Relaxed surfaces of Na5TlCo2Hf2V6O24 (C2)

Miller indices refer to the conventional cell with roughly a = 12.5 Å, b = 13.1 Å, c = 6.9 Å, beta = 112.2°. A slab's termination, or an adsorbate's site, needn't be the most stable one. Unless it was free, the lattice is the bulk crystal's, which may come from another functional.

A (001) slab with OH added as an adsorbate (8 Co, 1 H, 8 Hf, 20 Na, 97 O, 4 Tl and 24 V atoms, net moment 27 μB), relaxed in r2SCAN with the first 49 atoms held:
162
Lattice="12.5305 0 0 0 13.1123 0 0 0 27.8262" pbc="T T F"
O 9.989 10.842 5.827
Tl 2.262 0.96 5.961
V 8.372 10.112 6.266
O 4.689 6.037 6.546
O 4.135 2.219 6.733
O 2.36 7.688 6.739
Na 1.553 9.745 6.653
O 7.201 11.164 6.65
O 11.638 0.502 6.777
O 2.23 4.186 6.894
Hf 4.323 4.083 7.128
V 3.992 7.558 7.066
O 9.654 3.295 7.21
O 3.198 10.996 7.243
O 8.451 8.774 7.306
Hf 10.81 11.754 7.297
V 10.363 1.607 7.399
O 9.306 0.28 7.535
O 1.627 3.042 7.614
Na 0.99 6.011 7.629
O 6.204 3.805 8.045
O 12.367 10.514 8.017
Na 6.705 13.068 7.967
O 8.852 6.208 8.285
O 4.612 8.356 8.446
O 2.432 0.166 8.519
V 9.592 4.705 8.487
Co 3.054 2.124 8.648
O 11.154 5.108 8.748
V 3.307 11.782 8.691
Co 9.326 8.099 8.831
O 9.859 10.856 8.792
O 11.014 1.906 8.887
O 3.74 4.129 9.037
O 4.918 12.011 9.079
O 7.608 1.781 9.442
O 1.343 8.337 9.442
Na 0 0.288 9.456
O 4.922 1.781 9.47
V 6.265 2.794 9.456
Na 0 3.525 9.456
Na 6.265 6.844 9.456
O 11.187 8.337 9.47
V 0 9.35 9.456
Na 6.265 10.082 9.456
O 1.337 5.427 9.84
O 7.603 11.983 9.84
O 8.916 4.177 10.053
O 2.65 10.733 10.053
Co 3.235 8.665 10.084
V 2.914 5.135 10.248
O 8.007 8.534 10.192
V 9.164 11.71 10.194
O 3.685 6.643 10.279
O 9.959 0.08 10.43
Co 9.42 2.024 10.401
O 1.811 2.226 10.375
O 6.287 3.77 10.934
O 12.506 10.287 10.9
Na 5.513 0.047 11.032
Na 11.943 6.515 10.997
O 4.86 9.221 11.154
O 11.123 2.633 11.432
O 1.22 12.968 11.589
O 7.502 6.333 11.685
O 9.256 10.841 11.73
V 2.024 1.417 11.831
V 8.291 7.891 11.767
Hf 1.72 10.99 11.836
Hf 7.982 4.348 11.901
O 3.059 4.457 11.871
O 9.887 7.648 12.03
O 3.619 1.123 12.124
O 2.203 8.927 12.214
O 8.449 2.307 12.297
V 4.887 10.198 12.549
O 6.255 11.253 12.478
Na 4.893 3.06 12.662
O 0.077 4.721 12.65
O 9.864 4.728 12.74
Tl 4.827 6.664 12.674
Na 11.157 9.611 12.722
O 3.55 11.297 12.728
V 11.225 3.668 12.778
Tl 11.098 0.217 12.916
O 12.435 7.666 13.101
O 7.633 8.879 13.07
O 1.434 2.353 13.247
O 6.11 1.167 13.358
Hf 8.091 10.936 13.401
V 1.485 7.94 13.483
O 0.47 11.102 13.481
V 7.717 1.385 13.633
O 6.846 4.238 13.602
Hf 1.888 4.366 13.592
O 8.419 12.911 13.603
O 2.298 6.387 13.763
O 4.961 9.2 13.913
O 11.289 2.789 14.234
Na 4.175 0.02 14.26
Na 10.663 6.523 14.316
O 9.734 10.377 14.451
O 3.671 3.756 14.628
O 6.48 6.694 14.734
Co 6.659 8.615 14.911
V 7.129 5.177 15.046
O 1.619 8.712 14.975
V 0.735 11.849 15.031
O 0.127 0.306 15.059
O 7.982 1.971 15.227
O 6.957 10.656 15.247
Co 0.432 2.247 15.34
O 8.735 5.339 15.312
O 2.348 11.987 15.355
O 1.004 4.266 15.453
Na 3.392 9.97 15.678
O 11.066 8.373 15.842
V 9.789 9.463 15.947
Na 3.062 6.909 15.974
O 8.387 8.514 16.007
O 5.034 1.798 16.249
V 3.798 2.967 16.174
Na 9.971 3.426 16.172
O 12.404 10.823 16.177
O 5.037 8.22 16.3
O 2.391 2.095 16.37
O 11.212 5.449 16.449
O 6.333 4.453 16.459
Co 0.426 8.752 16.644
O 4.742 11.57 16.579
Co 6.859 1.386 16.674
V 0.288 5.272 16.834
V 6.297 11.138 16.806
O 1.056 6.826 16.968
O 11.846 1.957 17.082
Na 9.329 6.54 17.236
O 7.08 12.584 17.211
O 9.937 10.545 17.322
O 3.902 4.152 17.555
O 1.947 9.625 17.616
Na 2.754 12.661 17.568
O 6.919 6.838 17.728
V 5.741 8.086 17.793
Hf 5.571 5.202 18.099
O 6.299 9.781 18.071
Hf 11.916 10.793 18.111
Na 9.137 12.704 18.089
O 7.851 1.909 18.252
O 8.987 4.358 18.29
O 0.464 4.519 18.292
O 1.464 10.83 18.333
V 12.248 1.031 18.437
O 11.982 8.939 18.542
Na 2.092 3.125 18.645
O 4.616 7.034 18.627
O 11.338 12.659 18.825
O 1.321 1.008 18.853
V 8.064 3.34 19.142
O 6.49 4.145 19.447
Tl 1.369 7.765 19.422
O 8.895 2.938 20.671
H 9.656 3.472 20.917

A (001) slab with O added as an adsorbate (8 Co, 8 Hf, 20 Na, 97 O, 4 Tl and 24 V atoms, net moment 28 μB), relaxed in r2SCAN with the first 49 atoms held:
161
Lattice="12.5305 0 0 0 13.1123 0 0 0 27.8262" pbc="T T F"
O 9.989 10.842 5.827
Tl 2.262 0.96 5.961
V 8.372 10.112 6.266
O 4.689 6.037 6.546
O 4.135 2.219 6.733
O 2.36 7.688 6.739
Na 1.553 9.745 6.653
O 7.201 11.164 6.65
O 11.638 0.502 6.777
O 2.23 4.186 6.894
Hf 4.323 4.083 7.128
V 3.992 7.558 7.066
O 9.654 3.295 7.21
O 3.198 10.996 7.243
O 8.451 8.774 7.306
Hf 10.81 11.754 7.297
V 10.363 1.607 7.399
O 9.306 0.28 7.535
O 1.627 3.042 7.614
Na 0.99 6.011 7.629
O 6.204 3.805 8.045
O 12.367 10.514 8.017
Na 6.705 13.068 7.967
O 8.852 6.208 8.285
O 4.612 8.356 8.446
O 2.432 0.166 8.519
V 9.592 4.705 8.487
Co 3.054 2.124 8.648
O 11.154 5.108 8.748
V 3.307 11.782 8.691
Co 9.326 8.099 8.831
O 9.859 10.856 8.792
O 11.014 1.906 8.887
O 3.74 4.129 9.037
O 4.918 12.011 9.079
O 7.608 1.781 9.442
O 1.343 8.337 9.442
Na 0 0.288 9.456
O 4.922 1.781 9.47
V 6.265 2.794 9.456
Na 0 3.525 9.456
Na 6.265 6.844 9.456
O 11.187 8.337 9.47
V 0 9.35 9.456
Na 6.265 10.082 9.456
O 1.337 5.427 9.84
O 7.603 11.983 9.84
O 8.916 4.177 10.053
O 2.65 10.733 10.053
Co 3.236 8.667 10.071
V 2.914 5.141 10.245
O 8.007 8.533 10.189
V 9.163 11.707 10.199
O 3.682 6.648 10.266
O 9.959 0.078 10.431
Co 9.424 2.027 10.407
O 1.814 2.227 10.363
O 6.286 3.772 10.926
O 12.511 10.287 10.9
Na 5.53 0.051 11.04
Na 11.926 6.512 11.017
O 4.854 9.225 11.136
O 11.128 2.637 11.443
O 1.214 12.972 11.584
O 7.512 6.329 11.683
O 9.254 10.837 11.733
V 2.016 1.423 11.827
V 8.3 7.885 11.762
Hf 1.72 11 11.837
Hf 7.984 4.338 11.911
O 3.061 4.47 11.869
O 9.899 7.647 12.027
O 3.607 1.122 12.121
O 2.185 8.929 12.23
O 8.454 2.303 12.293
V 4.891 10.192 12.535
O 6.263 11.238 12.477
Na 4.895 3.056 12.666
O 0.08 4.735 12.651
O 9.866 4.738 12.734
Tl 4.85 6.651 12.673
Na 11.155 9.621 12.7
O 3.549 11.287 12.738
V 11.228 3.68 12.787
Tl 11.065 0.242 12.923
O 7.64 8.862 13.065
O 1.428 2.368 13.235
O 12.434 7.681 13.151
O 6.097 1.142 13.306
Hf 8.092 10.926 13.419
V 1.487 7.953 13.509
O 0.466 11.116 13.481
V 7.699 1.37 13.62
O 6.819 4.23 13.583
Hf 1.896 4.373 13.583
O 8.415 12.893 13.608
O 2.298 6.405 13.773
O 4.969 9.179 13.883
O 11.291 2.813 14.249
Na 4.205 0.034 14.274
Na 10.579 6.536 14.327
O 9.753 10.344 14.45
O 3.655 3.758 14.616
O 6.441 6.669 14.747
Co 6.657 8.583 14.906
O 0.128 0.336 15.043
V 7.103 5.147 15.048
O 1.644 8.747 15.003
V 0.722 11.88 15.023
O 7.922 1.96 15.198
O 8.71 5.315 15.299
O 6.993 10.591 15.256
Co 0.432 2.273 15.35
O 2.334 12.002 15.355
O 1.004 4.299 15.455
Na 3.458 10.004 15.561
O 8.467 8.408 15.935
O 11.173 8.43 15.902
V 9.801 9.427 15.938
Na 3.128 6.832 15.995
O 5.007 1.79 16.241
V 3.785 2.969 16.172
O 12.356 10.879 16.177
Na 9.904 3.425 16.321
O 5.011 8.243 16.292
O 2.364 2.095 16.365
O 6.317 4.414 16.445
O 11.21 5.502 16.42
O 4.758 11.581 16.534
Co 0.471 8.77 16.632
Co 6.856 1.412 16.724
V 0.277 5.321 16.791
V 6.307 11.122 16.805
O 1.044 6.897 16.929
O 11.872 1.994 17.095
O 7.098 12.546 17.203
Na 9.238 6.406 17.331
O 9.866 10.474 17.344
O 3.869 4.16 17.527
O 1.845 9.797 17.531
Na 2.798 12.846 17.484
O 6.885 6.856 17.716
V 5.698 8.084 17.798
Hf 5.578 5.184 18.11
O 6.278 9.779 18.078
Hf 11.769 10.818 18.072
O 7.812 1.826 18.275
O 8.953 4.37 18.275
O 0.462 4.643 18.287
O 1.432 10.909 18.254
V 12.216 1.036 18.443
O 12.044 8.979 18.544
Na 8.93 12.968 18.519
Na 2.035 3.148 18.632
O 4.571 7.044 18.619
O 11.275 12.662 18.826
O 1.286 1.005 18.86
V 8.039 3.325 19.198
O 6.386 4.162 19.477
Tl 1.007 7.339 19.496
O 8.808 2.952 20.562

A (001) slab (8 Co, 8 Hf, 20 Na, 96 O, 4 Tl and 24 V atoms, net moment 28 μB), relaxed in r2SCAN with the first 49 atoms held:
160
Lattice="12.5305 0 0 0 13.1123 0 0 0 27.8262" pbc="T T F"
O 9.989 10.842 5.827
Tl 2.262 0.96 5.961
V 8.372 10.112 6.266
O 4.689 6.037 6.546
O 4.135 2.219 6.733
O 2.36 7.688 6.739
Na 1.553 9.745 6.653
O 7.201 11.164 6.65
O 11.638 0.502 6.777
O 2.23 4.186 6.894
Hf 4.323 4.083 7.128
V 3.992 7.558 7.066
O 9.654 3.295 7.21
O 3.198 10.996 7.243
O 8.451 8.774 7.306
Hf 10.81 11.754 7.297
V 10.363 1.607 7.399
O 9.306 0.28 7.535
O 1.627 3.042 7.614
Na 0.99 6.011 7.629
O 6.204 3.805 8.045
O 12.367 10.514 8.017
Na 6.705 13.068 7.967
O 8.852 6.208 8.285
O 4.612 8.356 8.446
O 2.432 0.166 8.519
V 9.592 4.705 8.487
Co 3.054 2.124 8.648
O 11.154 5.108 8.748
V 3.307 11.782 8.691
Co 9.326 8.099 8.831
O 9.859 10.856 8.792
O 11.014 1.906 8.887
O 3.74 4.129 9.037
O 4.918 12.011 9.079
O 7.608 1.781 9.442
O 1.343 8.337 9.442
Na 0 0.288 9.456
O 4.922 1.781 9.47
V 6.265 2.794 9.456
Na 0 3.525 9.456
Na 6.265 6.844 9.456
O 11.187 8.337 9.47
V 0 9.35 9.456
Na 6.265 10.082 9.456
O 1.337 5.427 9.84
O 7.603 11.983 9.84
O 8.916 4.177 10.053
O 2.65 10.733 10.053
Co 3.235 8.662 10.085
V 2.914 5.134 10.249
O 8.007 8.534 10.192
V 9.164 11.711 10.194
O 3.687 6.642 10.283
O 9.959 0.081 10.429
Co 9.421 2.027 10.401
O 1.81 2.222 10.369
O 6.287 3.769 10.936
O 12.506 10.286 10.9
Na 5.516 0.046 11.029
Na 11.942 6.516 10.994
O 4.862 9.218 11.151
O 11.118 2.635 11.436
O 1.217 12.964 11.586
O 7.5 6.332 11.686
O 9.257 10.842 11.729
V 2.023 1.413 11.825
V 8.291 7.889 11.767
Hf 1.721 10.987 11.835
Hf 7.982 4.348 11.904
O 3.056 4.453 11.871
O 9.887 7.645 12.027
O 3.619 1.118 12.12
O 2.203 8.922 12.208
O 8.447 2.305 12.298
V 4.89 10.194 12.545
O 6.257 11.251 12.475
O 0.076 4.727 12.645
Na 4.892 3.056 12.656
O 9.862 4.731 12.743
Tl 4.831 6.656 12.68
Na 11.156 9.609 12.719
O 3.551 11.291 12.728
V 11.226 3.675 12.781
Tl 11.101 0.224 12.906
O 12.433 7.666 13.099
O 7.637 8.877 13.071
O 1.429 2.349 13.234
O 6.108 1.163 13.356
Hf 8.092 10.936 13.4
V 1.485 7.936 13.478
O 0.467 11.098 13.478
V 7.715 1.384 13.633
O 6.856 4.238 13.614
Hf 1.881 4.36 13.59
O 8.42 12.91 13.608
O 2.295 6.382 13.76
O 4.968 9.195 13.906
Na 4.172 0.016 14.248
O 11.297 2.807 14.241
Na 10.657 6.527 14.321
O 9.736 10.375 14.448
O 3.674 3.743 14.615
O 6.492 6.691 14.745
Co 6.666 8.614 14.912
O 1.624 8.712 14.968
V 0.735 11.846 15.026
O 0.127 0.305 15.059
V 7.136 5.173 15.062
O 7.974 1.969 15.227
O 6.96 10.653 15.247
O 8.741 5.332 15.341
O 2.349 11.987 15.344
Co 0.409 2.232 15.361
O 1.012 4.265 15.461
Na 3.392 9.977 15.664
O 11.077 8.379 15.84
V 9.795 9.463 15.946
Na 3.062 6.923 15.961
O 8.395 8.513 16.014
V 3.789 2.959 16.161
Na 10.002 3.446 16.216
O 12.412 10.822 16.177
O 5.038 1.806 16.262
O 2.388 2.073 16.347
O 5.033 8.234 16.286
O 11.226 5.469 16.437
O 6.34 4.463 16.485
Co 0.438 8.758 16.642
O 4.738 11.582 16.56
Co 6.861 1.378 16.677
V 0.298 5.283 16.83
V 6.288 11.139 16.801
O 1.07 6.836 16.971
O 11.854 1.962 17.091
O 7.075 12.579 17.214
Na 9.345 6.54 17.275
O 9.949 10.554 17.314
O 3.875 4.156 17.534
O 1.956 9.633 17.613
Na 2.755 12.673 17.551
O 6.888 6.859 17.743
V 5.711 8.103 17.792
Na 9.187 12.739 17.944
Hf 5.52 5.226 18.097
O 6.273 9.793 18.076
Hf 11.924 10.796 18.112
O 7.945 1.893 18.202
O 0.464 4.53 18.288
O 1.473 10.841 18.327
O 9.095 4.414 18.401
V 12.254 1.038 18.452
O 11.99 8.944 18.543
Na 2.084 3.133 18.636
O 4.566 7.052 18.607
O 11.344 12.667 18.825
O 1.327 1.016 18.867
V 7.976 3.403 19.006
Tl 1.367 7.749 19.419
O 6.426 4.194 19.472

A (001) slab with O2H added as an adsorbate (8 Co, 1 H, 8 Hf, 20 Na, 98 O, 4 Tl and 24 V atoms, net moment 27 μB), relaxed in r2SCAN with the first 49 atoms held:
163
Lattice="12.5305 0 0 0 13.1123 0 0 0 27.8262" pbc="T T F"
O 9.989 10.842 5.827
Tl 2.262 0.96 5.961
V 8.372 10.112 6.266
O 4.689 6.037 6.546
O 4.135 2.219 6.733
O 2.36 7.688 6.739
Na 1.553 9.745 6.653
O 7.201 11.164 6.65
O 11.638 0.502 6.777
O 2.23 4.186 6.894
Hf 4.323 4.083 7.128
V 3.992 7.558 7.066
O 9.654 3.295 7.21
O 3.198 10.996 7.243
O 8.451 8.774 7.306
Hf 10.81 11.754 7.297
V 10.363 1.607 7.399
O 9.306 0.28 7.535
O 1.627 3.042 7.614
Na 0.99 6.011 7.629
O 6.204 3.805 8.045
O 12.367 10.514 8.017
Na 6.705 13.068 7.967
O 8.852 6.208 8.285
O 4.612 8.356 8.446
O 2.432 0.166 8.519
V 9.592 4.705 8.487
Co 3.054 2.124 8.648
O 11.154 5.108 8.748
V 3.307 11.782 8.691
Co 9.326 8.099 8.831
O 9.859 10.856 8.792
O 11.014 1.906 8.887
O 3.74 4.129 9.037
O 4.918 12.011 9.079
O 7.608 1.781 9.442
O 1.343 8.337 9.442
Na 0 0.288 9.456
O 4.922 1.781 9.47
V 6.265 2.794 9.456
Na 0 3.525 9.456
Na 6.265 6.844 9.456
O 11.187 8.337 9.47
V 0 9.35 9.456
Na 6.265 10.082 9.456
O 1.337 5.427 9.84
O 7.603 11.983 9.84
O 8.916 4.177 10.053
O 2.65 10.733 10.053
Co 3.233 8.665 10.089
V 2.914 5.134 10.248
O 8.007 8.534 10.191
V 9.164 11.709 10.195
O 3.687 6.643 10.281
O 9.96 0.079 10.429
Co 9.421 2.023 10.4
O 1.81 2.227 10.373
O 6.286 3.769 10.935
O 12.506 10.287 10.9
Na 5.514 0.047 11.032
Na 11.942 6.514 10.995
O 4.861 9.219 11.154
O 11.123 2.632 11.433
O 1.218 12.968 11.586
O 7.502 6.331 11.683
O 9.254 10.839 11.729
V 2.022 1.417 11.829
V 8.29 7.89 11.767
Hf 1.72 10.992 11.835
Hf 7.982 4.347 11.901
O 3.061 4.455 11.87
O 9.885 7.646 12.031
O 3.618 1.122 12.123
O 2.205 8.923 12.202
O 8.449 2.304 12.292
V 4.886 10.194 12.549
O 6.253 11.25 12.477
Na 4.894 3.058 12.663
O 0.076 4.721 12.65
O 9.863 4.725 12.742
Tl 4.83 6.657 12.676
Na 11.155 9.612 12.721
O 3.549 11.294 12.728
V 11.225 3.666 12.78
Tl 11.099 0.216 12.916
O 12.435 7.668 13.095
O 7.631 8.876 13.069
O 1.434 2.353 13.245
O 6.11 1.164 13.351
Hf 8.089 10.934 13.402
V 1.487 7.94 13.474
O 0.473 11.103 13.482
V 7.717 1.384 13.628
O 6.853 4.235 13.606
Hf 1.888 4.365 13.59
O 8.42 12.909 13.603
O 2.298 6.388 13.757
O 4.961 9.196 13.912
O 11.288 2.787 14.236
Na 4.171 0.024 14.253
Na 10.66 6.521 14.316
O 9.734 10.374 14.446
O 3.671 3.753 14.627
O 6.482 6.686 14.74
Co 6.659 8.61 14.911
O 1.624 8.718 14.963
V 0.739 11.85 15.032
O 0.127 0.306 15.057
V 7.134 5.17 15.053
O 7.98 1.974 15.221
O 6.956 10.651 15.246
Co 0.432 2.247 15.345
O 8.74 5.334 15.321
O 1.005 4.265 15.449
O 2.352 11.989 15.357
Na 3.395 9.974 15.678
O 11.071 8.373 15.834
V 9.79 9.459 15.942
Na 3.058 6.924 15.963
O 8.39 8.507 16.002
O 5.031 1.789 16.242
V 3.799 2.964 16.172
Na 9.977 3.419 16.189
O 12.407 10.825 16.177
O 5.043 8.222 16.3
O 2.39 2.096 16.368
O 11.211 5.441 16.448
O 6.343 4.443 16.47
Co 0.427 8.761 16.634
O 4.745 11.561 16.596
Co 6.859 1.387 16.665
V 0.29 5.275 16.825
V 6.304 11.134 16.809
O 1.051 6.834 16.949
O 11.853 1.955 17.088
O 7.086 12.583 17.204
Na 9.34 6.533 17.252
O 9.936 10.543 17.314
O 3.909 4.147 17.555
O 1.939 9.622 17.615
Na 2.756 12.645 17.576
O 6.925 6.834 17.723
V 5.75 8.083 17.792
Hf 5.572 5.204 18.101
O 6.312 9.776 18.074
Hf 11.911 10.787 18.11
Na 9.142 12.711 18.081
O 7.865 1.904 18.235
O 8.979 4.346 18.306
O 0.483 4.533 18.284
O 1.459 10.824 18.34
V 12.253 1.026 18.443
O 11.972 8.931 18.535
Na 2.086 3.117 18.644
O 4.623 7.033 18.626
O 11.341 12.652 18.826
O 1.328 0.999 18.855
V 8.042 3.328 19.144
Tl 1.332 7.723 19.412
O 6.482 4.163 19.474
O 9.006 3.031 20.66
O 7.945 2.182 21.182
H 7.522 2.779 21.818

A (001) slab with O2H added as an adsorbate (8 Co, 1 H, 8 Hf, 20 Na, 98 O, 4 Tl and 24 V atoms, net moment 27 μB), relaxed in r2SCAN with the first 49 atoms held:
163
Lattice="12.5305 0 0 0 13.1123 0 0 0 27.8262" pbc="T T F"
O 9.989 10.842 5.827
Tl 2.262 0.96 5.961
V 8.372 10.112 6.266
O 4.689 6.037 6.546
O 4.135 2.219 6.733
O 2.36 7.688 6.739
Na 1.553 9.745 6.653
O 7.201 11.164 6.65
O 11.638 0.502 6.777
O 2.23 4.186 6.894
Hf 4.323 4.083 7.128
V 3.992 7.558 7.066
O 9.654 3.295 7.21
O 3.198 10.996 7.243
O 8.451 8.774 7.306
Hf 10.81 11.754 7.297
V 10.363 1.607 7.399
O 9.306 0.28 7.535
O 1.627 3.042 7.614
Na 0.99 6.011 7.629
O 6.204 3.805 8.045
O 12.367 10.514 8.017
Na 6.705 13.068 7.967
O 8.852 6.208 8.285
O 4.612 8.356 8.446
O 2.432 0.166 8.519
V 9.592 4.705 8.487
Co 3.054 2.124 8.648
O 11.154 5.108 8.748
V 3.307 11.782 8.691
Co 9.326 8.099 8.831
O 9.859 10.856 8.792
O 11.014 1.906 8.887
O 3.74 4.129 9.037
O 4.918 12.011 9.079
O 7.608 1.781 9.442
O 1.343 8.337 9.442
Na 0 0.288 9.456
O 4.922 1.781 9.47
V 6.265 2.794 9.456
Na 0 3.525 9.456
Na 6.265 6.844 9.456
O 11.187 8.337 9.47
V 0 9.35 9.456
Na 6.265 10.082 9.456
O 1.337 5.427 9.84
O 7.603 11.983 9.84
O 8.916 4.177 10.053
O 2.65 10.733 10.053
Co 3.235 8.663 10.078
O 8.008 8.537 10.19
V 9.163 11.709 10.199
O 1.817 2.229 10.341
V 2.912 5.135 10.251
O 3.681 6.643 10.271
O 9.958 0.08 10.435
Co 9.424 2.03 10.409
O 6.282 3.772 10.927
O 12.51 10.284 10.902
Na 5.529 0.053 11.037
Na 11.929 6.512 11.015
O 4.858 9.223 11.141
O 11.123 2.638 11.454
O 1.217 12.968 11.564
O 7.505 6.335 11.681
O 9.253 10.839 11.732
V 2.023 1.42 11.804
V 8.296 7.891 11.764
Hf 1.721 10.999 11.833
Hf 7.977 4.345 11.91
O 3.053 4.468 11.879
O 9.894 7.648 12.03
O 3.614 1.123 12.107
O 2.19 8.921 12.221
O 8.447 2.31 12.293
V 4.892 10.193 12.539
O 6.262 11.244 12.479
Na 4.887 3.061 12.68
O 0.068 4.739 12.671
O 9.859 4.736 12.734
Tl 4.835 6.654 12.673
Na 11.155 9.627 12.699
O 3.549 11.287 12.734
V 11.223 3.681 12.8
Tl 11.08 0.249 12.923
O 12.432 7.69 13.143
O 7.639 8.869 13.067
O 1.426 2.367 13.189
O 6.095 1.146 13.313
Hf 8.091 10.932 13.419
V 1.488 7.947 13.502
O 0.469 11.139 13.476
V 7.698 1.375 13.618
O 6.804 4.245 13.579
Hf 1.886 4.347 13.6
O 8.418 12.9 13.606
O 2.279 6.39 13.779
O 4.968 9.187 13.894
Na 4.2 0.04 14.26
O 11.276 2.82 14.268
Na 10.584 6.551 14.3
O 9.757 10.359 14.446
O 3.632 3.756 14.662
O 6.43 6.687 14.742
Co 6.656 8.598 14.912
V 7.09 5.164 15.041
O 1.65 8.753 14.987
V 0.741 11.893 15.018
O 0.153 0.353 15.07
O 7.926 1.974 15.193
O 8.698 5.336 15.275
O 6.993 10.608 15.258
O 2.353 12.006 15.344
Co 0.317 2.259 15.475
O 0.978 4.257 15.472
Na 3.46 10.002 15.585
O 8.465 8.436 15.944
O 11.17 8.444 15.901
V 9.807 9.45 15.939
Na 3.144 6.823 15.98
V 3.78 2.973 16.226
O 12.38 10.876 16.159
O 5.006 1.795 16.273
Na 9.897 3.437 16.254
O 5.013 8.241 16.31
O 6.306 4.434 16.445
O 11.205 5.528 16.385
O 2.367 2.107 16.45
Co 0.483 8.78 16.622
O 4.761 11.579 16.552
Co 6.857 1.412 16.713
V 0.269 5.336 16.773
V 6.31 11.13 16.814
O 1.054 6.903 16.9
O 11.785 1.966 17.186
O 7.095 12.561 17.209
Na 9.255 6.464 17.273
O 9.887 10.508 17.335
O 1.868 9.808 17.514
Na 2.74 12.896 17.481
O 3.893 4.157 17.589
O 6.907 6.854 17.71
V 5.719 8.082 17.806
Hf 5.611 5.181 18.136
O 6.297 9.778 18.08
Hf 11.804 10.844 18.055
O 7.878 1.858 18.228
O 8.952 4.401 18.163
O 1.459 10.924 18.235
O 0.435 4.681 18.278
Na 8.999 12.952 18.411
O 12.066 8.997 18.532
O 4.613 7.036 18.649
V 12.091 1.199 18.674
Na 1.98 3.171 18.704
O 1.19 1.017 18.846
O 11.315 12.687 18.76
V 8.124 3.348 19.131
O 6.488 4.158 19.483
Tl 0.987 7.327 19.49
O 11.504 2.146 20.007
H 10.59 2.545 20.157
O 9.05 2.977 20.43
